Relaxed point defects in ZnCdSSe (I212121)

Each is one defect in a periodic cell, named by the atoms that it adds and removes. Nearby atoms may have rearranged, and its site needn't be the most stable one. Unless it was free, the lattice is the bulk crystal's, which may come from another functional.

Zn in place of one S atom (Cd12S11Se12Zn13, charge -1, atomic moments summing to 0.5 μB), relaxed in r2SCAN+rVV10:
48
Lattice="8.6606 2.8812 5.6616 8.6606 -2.8812 -5.6616 0 11.5247 0" pbc="T T T"
Zn 8.727 1.391 -4.18
Zn 8.431 7.043 -4.173
S 7.255 0.155 -2.851
S 9.932 2.881 -2.833
S 7.247 5.602 -2.817
Zn 9.546 8.64 -2.836
Cd 11.768 7.563 -1.903
Cd 11.519 1.407 -1.475
Cd 5.722 1.602 -1.463
Zn 14.515 4.27 -1.531
Zn 8.726 4.374 -1.491
Cd 5.755 7.199 -1.499
Zn 2.876 10.128 -1.52
Zn 14.411 10.135 -1.486
Zn 8.439 10.236 -1.494
Zn 2.838 4.245 -1.365
Se 10.265 5.799 -0.259
Se 4.395 11.365 -0.079
Se 12.995 3.048 -0.04
Se 7.294 3.089 0.021
Se 15.951 5.549 -0.034
Se 4.327 5.595 0.024
Se 1.398 8.839 -0.03
Se 7.192 8.783 0.026
Se 10.067 11.323 0.026
Se 15.858 11.389 -0.03
Se 13.065 8.803 0.069
Se 1.604 2.843 0.254
Zn 11.495 4.384 1.352
Cd 14.384 7.035 1.45
Cd 8.77 7.177 1.383
Cd 8.664 1.418 1.522
Cd 14.416 1.443 1.491
Zn 5.858 4.378 1.504
Cd 2.856 7.236 1.468
Zn 5.746 10.047 1.48
Zn 11.54 10.024 1.518
Cd 3.108 1.083 1.901
S 10.288 2.932 2.774
S 4.573 2.979 2.831
S 7.19 5.76 2.826
S 12.684 5.757 2.821
S 4.566 8.555 2.815
S 6.984 11.528 2.831
S 12.781 11.521 2.825
S 10.286 8.584 2.885
Cd 8.659 10.101 4.133
Cd 8.771 4.347 4.271

Zn in place of one Se atom (Cd12S12Se11Zn13, charge +2), relaxed in r2SCAN+rVV10:
48
Lattice="8.6606 2.8812 5.6616 8.6606 -2.8812 -5.6616 0 11.5247 0" pbc="T T T"
Zn 8.642 7.212 -4.169
Zn 8.382 1.637 -3.787
S 7.336 -0.075 -2.815
S 9.959 2.9 -2.814
S 7.385 5.764 -2.843
S 9.9 8.654 -2.817
Zn 3.052 4.337 -1.71
Zn 14.384 4.256 -1.568
Zn 8.67 4.367 -1.495
Cd 5.726 7.145 -1.468
Cd 11.557 7.202 -1.464
Zn 2.867 10.073 -1.521
Zn 14.488 10.142 -1.489
Cd 5.78 1.436 -1.434
Cd 11.521 1.419 -1.425
Zn 8.648 10.071 -1.448
Se 15.971 5.519 -0.075
Se 12.996 3.04 -0.015
Se 7.245 3.053 -0.025
Se 4.245 5.504 0.005
Se 10.115 5.605 -0.009
Se 1.443 8.836 0.012
Se 7.153 8.8 -0.031
Se 13.026 8.832 -0.02
Se 10.081 11.334 0.029
Se 4.3 11.361 -0.024
Se 15.949 11.429 -0.023
Cd 14.379 1.382 1.446
Cd 2.897 7.231 1.449
Cd 8.606 7.188 1.388
Cd 14.473 7.235 1.44
Cd 8.661 1.457 1.488
Zn 5.793 4.289 1.459
Zn 11.534 4.296 1.45
Zn 5.76 10.079 1.487
Zn 11.567 10.079 1.482
Cd 3.046 1.257 1.702
S 12.883 5.709 2.744
S 4.496 2.918 2.838
S 10.294 2.899 2.828
S 7.051 5.735 2.807
S 4.502 8.646 2.826
S 10.235 8.603 2.816
S 7.009 11.545 2.808
S 12.795 11.493 2.845
Cd 8.682 10.207 4.132
Cd 8.79 4.375 4.2
Zn 9.348 6.846 4.968

Zn in place of one Se atom (Cd12S12Se11Zn13, charge +4), relaxed in r2SCAN+rVV10:
48
Lattice="8.6606 2.8812 5.6616 8.6606 -2.8812 -5.6616 0 11.5247 0" pbc="T T T"
Zn 8.69 7.199 -4.125
Zn 8.398 1.652 -3.796
S 7.383 -0.053 -2.805
S 9.984 2.867 -2.819
S 7.441 5.749 -2.8
S 9.924 8.654 -2.802
Zn 3.244 4.506 -1.786
Zn 8.695 4.302 -1.504
Zn 14.235 4.258 -1.45
Cd 11.555 7.16 -1.52
Zn 2.909 10.08 -1.46
Zn 8.678 10.076 -1.478
Cd 5.865 1.424 -1.364
Cd 11.5 1.43 -1.391
Cd 5.801 7.14 -1.441
Zn 14.452 10.083 -1.429
Se 10.223 5.482 -0.052
Se 15.936 5.541 -0.012
Se 12.981 8.756 -0.007
Se 7.156 8.861 -0.042
Se 10.079 11.313 0.038
Se 4.35 11.364 0.009
Se 7.326 3.042 0.055
Se 12.982 2.974 0.079
Se 4.285 5.547 0.052
Se 1.509 8.864 0.081
Se 15.861 11.34 0.097
Cd 8.73 7.199 1.006
Zn 5.676 4.115 1.365
Zn 11.71 10.242 1.372
Cd 8.728 1.404 1.536
Zn 11.596 4.311 1.542
Cd 2.902 7.223 1.507
Cd 14.451 7.301 1.539
Zn 5.793 10.094 1.527
Cd 14.396 1.394 1.564
Cd 3.144 1.198 1.801
S 12.94 5.701 2.828
S 4.544 8.631 2.828
S 7.022 11.561 2.846
S 4.518 2.932 2.93
S 10.345 2.889 2.872
S 7.142 5.85 2.85
S 10.165 8.521 2.91
S 12.811 11.465 2.924
Cd 8.419 3.96 3.938
Zn 8.484 7.364 3.876
Cd 8.659 10.355 4.273

Zn in place of one Se atom (Cd12S12Se11Zn13, charge -2), relaxed in r2SCAN+rVV10:
48
Lattice="8.6606 2.8812 5.6616 8.6606 -2.8812 -5.6616 0 11.5247 0" pbc="T T T"
Zn 8.579 7.164 -4.205
Zn 9.09 1.092 -3.601
S 7.349 5.695 -2.863
S 9.991 3.029 -2.658
S 9.791 8.508 -2.727
S 7.278 0.003 -2.603
Zn 2.753 4.399 -1.751
Cd 11.706 1.464 -1.566
Zn 14.388 10.139 -1.626
Zn 14.549 4.307 -1.52
Cd 5.786 7.164 -1.48
Cd 11.56 7.191 -1.461
Zn 2.955 10.094 -1.48
Zn 8.638 4.398 -1.405
Zn 8.585 9.989 -1.393
Cd 5.589 1.462 -1.312
Zn 1.213 3.736 -0.172
Se 4.343 5.541 -0.058
Se 15.886 11.339 -0.108
Se 10.154 11.398 -0.144
Se 7.207 3.047 0.027
Se 13.075 3.058 0
Se 16.143 5.367 0.007
Se 1.445 8.789 -0.015
Se 13.101 8.764 -0.043
Se 10.098 5.639 0.085
Se 7.122 8.785 0.101
Se 4.072 11.488 0.19
Cd 1.941 1.671 1.245
Cd 14.575 7.022 1.343
Zn 11.679 10.212 1.334
Cd 8.675 1.376 1.423
Cd 14.576 1.446 1.444
Cd 2.912 7.147 1.425
Zn 11.578 4.284 1.486
Zn 5.646 10.159 1.497
Zn 5.756 4.308 1.558
Cd 8.615 7.187 1.599
S 4.383 2.78 2.649
S 10.311 8.855 2.572
S 10.346 2.756 2.725
S 12.845 5.786 2.757
S 7.048 11.501 2.815
S 12.904 11.56 2.81
S 7.111 5.634 2.919
S 4.509 8.606 2.851
Cd 8.693 10.028 4.156
Cd 9.158 4.344 4.405

Zn in place of one Se atom (Cd12S12Se11Zn13, charge -4), loosely relaxed in r2SCAN+rVV10:
48
Lattice="8.6606 2.8812 5.6616 8.6606 -2.8812 -5.6616 0 11.5247 0" pbc="T T T"
Zn 8.64 1.393 -4.173
Zn 8.619 7.222 -4.129
S 9.886 8.7 -2.917
S 9.835 3.013 -2.8
S 7.36 5.783 -2.791
S 7.333 0.009 -2.744
Cd 11.537 1.472 -1.686
Zn 14.303 10.082 -1.686
Zn 14.348 4.409 -1.579
Zn 2.943 10.043 -1.552
Cd 11.316 7.22 -1.468
Zn 8.58 9.97 -1.476
Cd 5.705 1.414 -1.421
Zn 3.057 4.083 -1.45
Zn 8.652 4.41 -1.372
Cd 5.91 7.398 -1.394
Zn 1.159 3.489 -0.292
Se 10.063 -0.058 -0.166
Se 12.93 3.048 -0.081
Se 4.367 5.729 -0.123
Se 15.758 5.728 -0.06
Se 12.855 8.878 -0.134
Se 7.138 3.086 0.017
Se 1.378 8.849 -0.046
Se 4.344 11.246 0.029
Se 15.712 11.185 -0.016
Se 9.974 5.699 0.221
Se 7.487 8.647 0.231
Cd 2.692 1.794 0.728
Cd 8.631 1.448 1.425
Cd 14.529 1.546 1.354
Cd 2.822 7.189 1.399
Cd 14.409 7.401 1.351
Zn 5.85 9.957 1.423
Zn 11.547 10.31 1.374
Zn 11.532 4.297 1.459
Zn 5.628 4.412 1.478
S 4.367 2.816 2.643
S 12.987 5.727 2.655
S 10.454 8.903 2.732
S 10.313 2.773 2.762
Cd 9.261 6.505 2.792
S 4.35 8.715 2.803
S 7.018 11.518 2.768
S 12.946 11.601 2.757
S 6.787 5.704 2.898
Cd 8.697 10.021 4.081
Cd 8.951 4.132 4.678

Zn in place of one Se atom (Cd12S12Se11Zn13, charge +3, atomic moments summing to 0.5 μB), relaxed in r2SCAN+rVV10:
48
Lattice="8.6606 2.8812 5.6616 8.6606 -2.8812 -5.6616 0 11.5247 0" pbc="T T T"
Zn 8.67 7.204 -4.15
Zn 8.389 1.662 -3.804
S 7.359 -0.052 -2.819
S 9.972 2.879 -2.8
S 7.414 5.756 -2.827
S 9.917 8.655 -2.81
Zn 3.149 4.43 -1.749
Zn 8.688 4.342 -1.496
Zn 14.316 4.283 -1.531
Cd 5.741 7.116 -1.458
Cd 11.555 7.193 -1.475
Zn 2.898 10.066 -1.489
Zn 8.664 10.083 -1.478
Zn 14.476 10.132 -1.458
Cd 5.826 1.435 -1.392
Cd 11.507 1.415 -1.381
Se 15.982 5.515 -0.078
Se 7.123 8.847 -0.074
Se 13.003 3.019 0.021
Se 7.28 3.062 0.018
Se 4.261 5.505 0.05
Se 10.159 5.56 -0.018
Se 1.474 8.845 0.04
Se 13.022 8.793 -0.004
Se 4.322 11.369 -0.007
Se 15.916 11.397 0.037
Se 10.066 11.311 0.058
Cd 8.604 7.195 1.178
Zn 11.612 10.115 1.443
Cd 14.378 1.385 1.509
Cd 8.679 1.45 1.523
Zn 5.788 4.242 1.471
Zn 11.571 4.302 1.485
Cd 2.887 7.219 1.478
Cd 14.473 7.251 1.493
Zn 5.767 10.085 1.506
Cd 3.114 1.227 1.771
S 10.334 2.886 2.846
S 12.911 5.704 2.786
S 7.099 5.82 2.828
S 4.5 8.65 2.822
S 7.002 11.558 2.826
S 4.512 2.938 2.896
S 10.159 8.535 2.867
S 12.791 11.46 2.878
Cd 8.73 4.233 4.19
Cd 8.664 10.281 4.185
Zn 8.897 6.963 4.257

Zn in place of one Se atom (Cd12S12Se11Zn13, charge -1, atomic moments summing to 0.5 μB), relaxed in r2SCAN+rVV10:
48
Lattice="8.6606 2.8812 5.6616 8.6606 -2.8812 -5.6616 0 11.5247 0" pbc="T T T"
Cd 10.864 -1 -4.168
Zn 8.625 7.183 -4.202
Zn 9.049 1.051 -3.572
S 7.37 5.723 -2.857
S 9.846 8.572 -2.771
S 9.984 2.976 -2.678
S 7.261 -0.023 -2.592
Zn 2.745 4.278 -1.785
Zn 14.473 10.129 -1.553
Cd 11.682 1.471 -1.48
Zn 14.544 4.315 -1.533
Cd 5.722 7.111 -1.474
Cd 11.574 7.242 -1.455
Zn 2.944 10.114 -1.466
Zn 8.649 4.387 -1.424
Zn 8.579 9.967 -1.401
Cd 5.597 1.451 -1.307
Zn 1.115 3.626 -0.193
Se 4.23 5.479 -0.077
Se 10.142 11.353 -0.104
Se 15.981 11.411 -0.106
Se 7.213 3.042 0.015
Se 13.101 3.064 0.007
Se 16.222 5.301 -0.011
Se 1.453 8.781 -0.016
Se 13.151 8.762 0.004
Se 10.115 5.64 0.052
Se 7.05 8.803 0.061
Se 4.011 11.558 0.203
Cd 8.678 1.381 1.427
Cd 14.655 7.004 1.357
Zn 11.664 10.163 1.381
Cd 14.557 1.416 1.457
Zn 5.708 4.288 1.49
Zn 11.588 4.286 1.462
Cd 2.918 7.162 1.453
Cd 8.579 7.205 1.501
Zn 5.608 10.197 1.497
S 10.293 8.765 2.6
S 10.342 2.79 2.736
S 12.882 5.763 2.729
S 4.434 2.801 2.754
S 7.024 5.675 2.803
S 7.053 11.496 2.815
S 12.877 11.555 2.824
S 4.507 8.632 2.862
Cd 8.703 10.033 4.143
Cd 9.009 4.449 4.165

Zn in place of one Se atom (Cd12S12Se11Zn13, charge -3, atomic moments summing to 0.5 μB), relaxed in r2SCAN+rVV10:
48
Lattice="8.6606 2.8812 5.6616 8.6606 -2.8812 -5.6616 0 11.5247 0" pbc="T T T"
Zn 8.569 7.193 -4.177
Zn 8.823 1.404 -4.136
S 7.371 0.056 -2.77
S 9.886 3.05 -2.766
S 7.34 5.757 -2.823
S 9.808 8.606 -2.811
Zn 2.875 4.529 -1.711
Zn 14.309 10.111 -1.686
Cd 11.583 1.504 -1.644
Zn 14.36 4.391 -1.592
Cd 5.677 1.457 -1.471
Zn 2.999 10.043 -1.55
Zn 8.635 4.431 -1.373
Cd 11.379 7.214 -1.382
Cd 5.922 7.345 -1.384
Zn 8.531 10.016 -1.43
Zn 1.35 3.418 -0.288
Se 10.108 -0.073 -0.172
Se 15.875 5.607 -0.076
Se 4.315 5.713 -0.115
Se 1.403 8.858 -0.06
Se 12.96 8.854 -0.086
Se 15.776 11.277 -0.087
Se 7.135 3.078 -0.002
Se 12.961 3.081 -0.045
Se 4.294 11.351 0.032
Se 9.942 5.711 0.235
Se 7.42 8.672 0.234
Cd 2.374 1.527 1.106
Cd 8.621 1.419 1.383
Cd 14.557 1.554 1.369
Zn 5.591 4.334 1.448
Cd 2.849 7.238 1.427
Cd 14.461 7.237 1.351
Zn 5.798 10.02 1.394
Zn 11.63 10.315 1.359
Zn 11.526 4.323 1.454
S 4.294 2.776 2.621
S 10.34 8.929 2.603
S 10.36 2.706 2.696
S 12.863 5.806 2.721
Cd 9.168 6.438 2.806
S 4.378 8.746 2.828
S 7.004 11.538 2.76
S 12.99 11.581 2.768
S 6.744 5.649 2.883
Cd 8.671 10.075 4.089
Cd 9.134 4.052 4.573

Se in place of one Zn atom (Cd24S24Se25Zn23, charge +2), relaxed in r2SCAN+rVV10:
96
Lattice="-8.6606 -8.6436 -5.6616 8.6606 -8.6436 -5.6616 5.7737 -5.7624 11.3232" pbc="T T T"
S 1.381 -17.382 -8.551
S -1.376 -14.307 -8.559
Cd 2.947 -12.899 -7.225
Se 0.004 -15.848 -7.145
Cd -2.994 -12.862 -7.083
Se 4.343 -17.11 -5.66
Se -1.434 -11.326 -5.681
Se -4.314 -8.833 -5.677
Se 1.436 -8.803 -5.657
Se 7.222 -8.811 -5.662
Se 1.475 -14.532 -5.597
Se 4.33 -11.356 -5.645
Cd -5.689 -7.152 -4.262
Cd 5.688 -7.245 -4.261
Cd 5.781 -12.989 -4.2
Zn -2.879 -10.07 -4.154
Zn 2.866 -10.079 -4.174
Zn 8.623 -10.144 -4.218
Cd -0.005 -7.191 -4.178
Zn 2.953 -15.946 -4.086
Cd -0.083 -12.876 -4.104
S -4.122 -11.56 -2.859
S 4.153 -20.158 -2.831
S 1.606 -17.284 -2.795
S -1.598 -14.415 -2.803
S 4.139 -14.403 -2.84
S 1.624 -11.524 -2.829
S 7.399 -11.533 -2.831
S -1.617 -8.641 -2.829
S 4.14 -8.644 -2.829
S -4.137 -5.761 -2.827
S 1.62 -5.759 -2.823
Cd 5.721 -10.145 -1.556
Zn 2.896 -18.741 -1.485
Cd 5.782 -15.842 -1.481
Zn -2.883 -12.969 -1.471
Zn 2.882 -12.965 -1.492
Zn 8.659 -12.988 -1.503
Cd 0 -10.069 -1.465
Zn -2.865 -7.198 -1.497
Zn 2.868 -7.204 -1.499
Cd -0.007 -4.325 -1.483
Cd 0.004 -15.843 -1.405
Cd -5.662 -10.186 -1.411
Se 7.205 -20 -0.001
Se 4.318 -17.443 -0.002
Se 1.445 -14.204 0.015
Se 7.21 -14.23 -0.002
Se -1.44 -11.687 -0.003
Se 4.325 -11.688 0.01
Se 10.113 -11.728 -0.005
Se 1.446 -8.465 0.005
Se -1.432 -5.939 0.004
Se 4.331 -5.944 -0.006
Se 1.458 -2.715 -0.004
Se 7.193 -8.524 0.073
Zn 5.817 -18.66 1.448
Cd 8.684 -15.829 1.449
Cd 2.889 -15.817 1.476
Zn 5.778 -12.966 1.497
Zn 11.569 -12.989 1.519
Zn -0.01 -12.947 1.513
Cd -2.866 -10.092 1.495
Cd 2.862 -10.08 1.484
Zn 0.002 -7.208 1.508
Cd 2.873 -4.334 1.487
Cd 8.749 -10.179 1.564
Zn 5.709 -7.12 1.578
S 7.047 -17.272 2.825
S 1.243 -17.247 2.805
S -1.278 -14.393 2.828
S 4.509 -14.393 2.828
S 10.275 -14.403 2.84
S 1.264 -11.52 2.843
S 7.031 -11.516 2.831
S -1.272 -8.639 2.838
S 4.514 -8.65 2.82
S 1.273 -5.769 2.833
Zn -0.016 -15.824 4.15
Zn 5.787 -15.815 4.146
Zn 11.544 -15.85 4.157
Cd -2.89 -12.962 4.165
Cd 2.891 -12.953 4.18
Cd 8.651 -12.971 4.184
Zn 0.002 -10.073 4.16
Zn 5.767 -10.083 4.174
Cd 2.886 -7.203 4.194
Se 4.33 -11.353 5.663
Se 10.073 -11.329 5.658
Se 1.45 -8.82 5.661
Se 7.197 -8.816 5.672
Se 4.331 -5.598 5.662
Zn 2.907 -10.072 7.154
Zn 8.634 -10.071 7.174
Cd 5.766 -7.199 7.15
S 4.156 -8.64 8.503

One Cd vacancy (Cd23S24Se24Zn24, charge -2), relaxed in r2SCAN+rVV10:
95
Lattice="-8.6606 -8.6436 -5.6616 8.6606 -8.6436 -5.6616 5.7737 -5.7624 11.3232" pbc="T T T"
S 1.265 -17.276 -8.487
S -1.272 -14.404 -8.482
Zn -0.011 -15.845 -7.132
Cd 2.873 -12.978 -7.108
Cd -2.902 -12.933 -7.146
Se 4.325 -17.089 -5.654
Se 4.338 -11.341 -5.669
Se -4.318 -8.806 -5.68
Se 1.451 -8.81 -5.673
Se 7.215 -8.804 -5.664
Se 1.442 -14.583 -5.636
Se -1.409 -11.387 -5.634
Cd 5.754 -12.967 -4.17
Zn -2.875 -10.091 -4.179
Zn 8.653 -10.074 -4.154
Cd -5.771 -7.202 -4.195
Cd 0.003 -7.192 -4.198
Cd 5.763 -7.187 -4.19
Zn 2.84 -15.901 -4.083
Cd -0.066 -13.08 -4.067
Zn 2.875 -10.093 -4.146
S 1.624 -5.739 -2.862
S 4.161 -20.174 -2.833
S 4.148 -14.395 -2.823
S -4.175 -11.497 -2.836
S 1.618 -11.547 -2.838
S 7.382 -11.517 -2.825
S -1.613 -8.64 -2.837
S 4.159 -8.648 -2.828
S -4.156 -5.751 -2.833
S 1.59 -17.2 -2.705
S -1.601 -14.48 -2.708
Zn 2.859 -18.691 -1.559
Zn -2.871 -12.99 -1.564
Cd 5.739 -15.85 -1.464
Zn 8.661 -12.956 -1.487
Cd 0 -10.116 -1.482
Zn -2.886 -7.201 -1.501
Zn 2.883 -7.183 -1.516
Cd 0.004 -4.3 -1.507
Zn 2.785 -13.053 -1.417
Cd -5.784 -10.08 -1.446
Cd 5.764 -10.088 -1.434
Se 1.235 -14.399 -0.197
Se 7.209 -19.992 -0.005
Se 4.307 -17.46 0.018
Se 7.204 -14.227 0.005
Se -1.456 -11.704 -0.002
Se 4.298 -11.721 -0.003
Se 10.061 -11.661 0.035
Se 1.443 -8.471 -0.011
Se 7.201 -8.468 0.026
Se -1.44 -5.911 -0.007
Se 4.339 -5.939 -0.009
Se 1.441 -2.695 -0.003
Cd 2.774 -15.758 1.353
Zn 0.085 -13.047 1.398
Zn 5.758 -18.715 1.503
Cd 8.659 -15.843 1.468
Zn 11.544 -12.958 1.484
Zn 5.758 -12.945 1.525
Cd -2.892 -10.087 1.459
Cd 2.898 -10.078 1.486
Zn 0.003 -7.197 1.494
Cd 2.899 -4.318 1.459
Cd 8.716 -9.961 1.597
Zn 5.811 -7.136 1.575
S 1.262 -17.281 2.804
S 7.051 -17.289 2.836
S -1.261 -14.407 2.803
S 4.481 -14.433 2.805
S 10.27 -14.398 2.83
S 1.258 -11.537 2.801
S 7.038 -11.499 2.825
S -1.277 -8.63 2.829
S 4.51 -8.647 2.834
S 1.273 -5.752 2.833
Zn 0.002 -15.84 4.13
Zn 11.562 -15.841 4.137
Zn 0 -10.09 4.14
Zn 5.76 -15.849 4.163
Cd -2.871 -12.98 4.151
Cd 2.904 -12.947 4.16
Cd 8.659 -12.923 4.182
Zn 5.876 -9.989 4.235
Cd 2.918 -7.192 4.186
Se 7.422 -8.648 5.464
Se 4.352 -11.328 5.643
Se 1.443 -8.815 5.648
Se 10.115 -11.34 5.665
Se 4.338 -5.576 5.67
Cd 5.885 -7.27 6.995
Zn 8.579 -9.996 7.06
Zn 2.903 -10.082 7.153
S 4.182 -8.611 8.444

One Zn vacancy (Cd24S24Se24Zn23, charge -2), relaxed in r2SCAN+rVV10:
95
Lattice="-8.6606 -8.6436 -5.6616 8.6606 -8.6436 -5.6616 5.7737 -5.7624 11.3232" pbc="T T T"
S 1.206 -17.277 -8.434
S -1.213 -14.411 -8.436
Cd -2.83 -13.008 -7.197
Cd 2.783 -13.075 -7.039
Se 1.322 -14.749 -5.755
Se 4.308 -17.116 -5.665
Se 4.304 -11.372 -5.695
Se -4.348 -8.803 -5.651
Se 1.453 -8.822 -5.67
Se -1.442 -11.371 -5.643
Se 7.211 -8.838 -5.641
Cd 0.08 -13.059 -4.274
Zn 2.826 -15.755 -4.212
Cd 5.775 -12.925 -4.182
Zn -2.882 -10.094 -4.173
Zn 2.915 -10.087 -4.157
Cd 0.003 -7.217 -4.196
Zn 8.729 -10.06 -4.111
Cd -5.875 -7.27 -4.104
Cd 5.875 -7.146 -4.102
S 4.161 -20.177 -2.825
S 1.623 -17.287 -2.85
S -1.621 -14.409 -2.848
S 4.163 -14.387 -2.838
S -4.155 -11.518 -2.824
S 1.612 -11.527 -2.846
S 7.387 -11.521 -2.822
S -1.619 -8.641 -2.83
S 4.181 -8.647 -2.84
S -4.185 -5.774 -2.827
S 1.623 -5.772 -2.847
Zn 2.872 -18.715 -1.518
Cd 0.005 -15.846 -1.524
Cd 5.773 -15.83 -1.49
Zn -2.874 -12.973 -1.535
Zn 2.893 -12.95 -1.509
Zn 8.667 -12.944 -1.495
Cd 0.002 -10.097 -1.492
Cd -5.838 -10.041 -1.54
Zn -2.911 -7.208 -1.496
Zn 2.918 -7.205 -1.512
Cd 0.005 -4.335 -1.484
Cd 5.869 -9.981 -1.383
Se 7.334 -8.314 -0.095
Se 7.218 -19.989 0.017
Se 4.332 -17.449 -0.024
Se 1.441 -14.233 -0.009
Se 7.224 -14.233 0.005
Se -1.449 -11.7 -0.002
Se 4.352 -11.681 -0.02
Se 10.098 -11.678 0.016
Se 1.445 -8.473 -0.012
Se -1.451 -5.932 -0.001
Se 4.343 -5.937 -0.004
Se 1.445 -2.723 -0.017
Cd 8.582 -9.991 1.393
Zn 5.836 -7.29 1.44
Zn 5.707 -18.758 1.543
Cd 2.886 -15.858 1.463
Cd 8.641 -15.866 1.504
Zn -0.001 -12.966 1.497
Zn 5.769 -12.957 1.501
Zn 11.536 -12.951 1.49
Cd -2.909 -10.074 1.46
Cd 2.898 -10.093 1.461
Zn 0.006 -7.198 1.495
Cd 2.91 -4.322 1.457
S 1.271 -17.284 2.828
S 7.04 -17.295 2.843
S -1.277 -14.399 2.836
S 4.499 -14.407 2.83
S 10.284 -14.413 2.825
S 1.273 -11.523 2.827
S 7.049 -11.52 2.825
S -1.26 -8.646 2.825
S 4.495 -8.649 2.833
S 1.272 -5.756 2.83
Zn 5.76 -15.869 4.17
Zn 0.006 -15.848 4.163
Zn 11.549 -15.847 4.177
Cd -2.9 -12.967 4.233
Cd 2.88 -12.974 4.197
Cd 8.672 -12.955 4.182
Zn -0.013 -10.099 4.176
Zn 5.777 -10.084 4.157
Cd 2.886 -7.204 4.184
Se 10.133 -11.368 5.667
Se 4.326 -11.349 5.667
Se 1.442 -8.817 5.666
Se 7.228 -8.81 5.656
Se 4.334 -5.583 5.659
Zn 8.684 -10.091 7.149
Cd 5.773 -7.206 7.134
Zn 2.858 -10.105 7.189
S 4.151 -8.65 8.486
